Relaxed point defects in Ti2SiN (P63/mmc)

Each is one defect in a periodic cell, named by the atoms that it adds and removes. Nearby atoms may have rearranged, and its site needn't be the most stable one. Unless it was free, the lattice is the bulk crystal's, which may come from another functional.

One N vacancy (N23Si24Ti48), relaxed in r2SCANh:
95
Lattice="-8.8833 -5.1288 0 8.8833 -5.1288 0 0 0 12.7518" pbc="T T T"
N -1.486 -7.684 0
N 1.486 -7.684 0
N -5.911 -5.129 0
N -2.961 -5.129 0
N 0 -5.129 0
N 2.961 -5.129 0
N 5.911 -5.129 0
N -4.442 -2.564 0
N -1.486 -2.574 0
N 1.486 -2.574 0
N 4.442 -2.564 0
Ti 0 -6.855 1.176
Ti -2.967 -6.836 1.182
Ti 2.967 -6.836 1.182
Ti -7.367 -4.254 1.196
Ti -4.437 -4.27 1.182
Ti -1.479 -4.28 1.182
Ti 1.479 -4.28 1.182
Ti 4.437 -4.27 1.182
Ti 7.367 -4.254 1.196
Ti 0 -1.751 1.196
Ti -2.947 -1.701 1.176
Ti 2.947 -1.701 1.176
Si 0 -8.573 3.191
Si -4.457 -5.997 3.187
Si -1.462 -5.99 3.187
Si 1.462 -5.99 3.187
Si 4.457 -5.997 3.187
Si -5.928 -3.422 3.188
Si -2.965 -3.4 3.187
Si 0 -3.413 3.188
Si 2.965 -3.4 3.187
Si 5.928 -3.422 3.188
Si -1.459 -0.842 3.191
Si 1.459 -0.842 3.191
Ti -2.962 -6.838 5.19
Ti 0 -6.839 5.203
Ti 2.962 -6.838 5.19
Ti -7.4 -4.272 5.192
Ti -4.44 -4.273 5.19
Ti -1.481 -4.275 5.19
Ti 1.481 -4.275 5.19
Ti 4.44 -4.273 5.19
Ti 7.4 -4.272 5.192
Ti -2.961 -1.709 5.203
Ti 0 -1.713 5.192
Ti 2.961 -1.709 5.203
N -1.481 -7.693 6.376
N 1.481 -7.693 6.376
N -5.921 -5.129 6.376
N -2.961 -5.129 6.376
N 0 -5.129 6.376
N 2.961 -5.129 6.376
N 5.921 -5.129 6.376
N -4.442 -2.564 6.376
N -1.481 -2.565 6.376
N 1.481 -2.565 6.376
N 4.442 -2.564 6.376
N 0 0 6.376
Ti -5.923 -3.419 7.549
Ti 0 -3.419 7.549
Ti 5.923 -3.419 7.549
Ti 0 -8.545 7.56
Ti -4.44 -5.984 7.561
Ti -1.481 -5.982 7.561
Ti 1.481 -5.982 7.561
Ti 4.44 -5.984 7.561
Ti -2.962 -3.42 7.561
Ti 2.962 -3.42 7.561
Ti -1.483 -0.856 7.56
Ti 1.483 -0.856 7.56
Si -2.965 -6.858 9.565
Si 2.965 -6.858 9.565
Si 0 -6.845 9.564
Si -7.425 -4.287 9.56
Si -4.457 -4.261 9.565
Si -1.462 -4.268 9.565
Si 1.462 -4.268 9.565
Si 4.457 -4.261 9.565
Si 7.425 -4.287 9.56
Si -2.956 -1.706 9.564
Si 0 -1.684 9.56
Si 2.956 -1.706 9.564
Ti 0 -8.507 11.555
Ti -4.437 -5.988 11.57
Ti -1.479 -5.977 11.57
Ti 1.479 -5.977 11.57
Ti 4.437 -5.988 11.57
Ti -5.937 -3.428 11.576
Ti -2.967 -3.421 11.57
Ti 0 -3.403 11.576
Ti 2.967 -3.421 11.57
Ti 5.937 -3.428 11.576
Ti -1.516 -0.875 11.555
Ti 1.516 -0.875 11.555
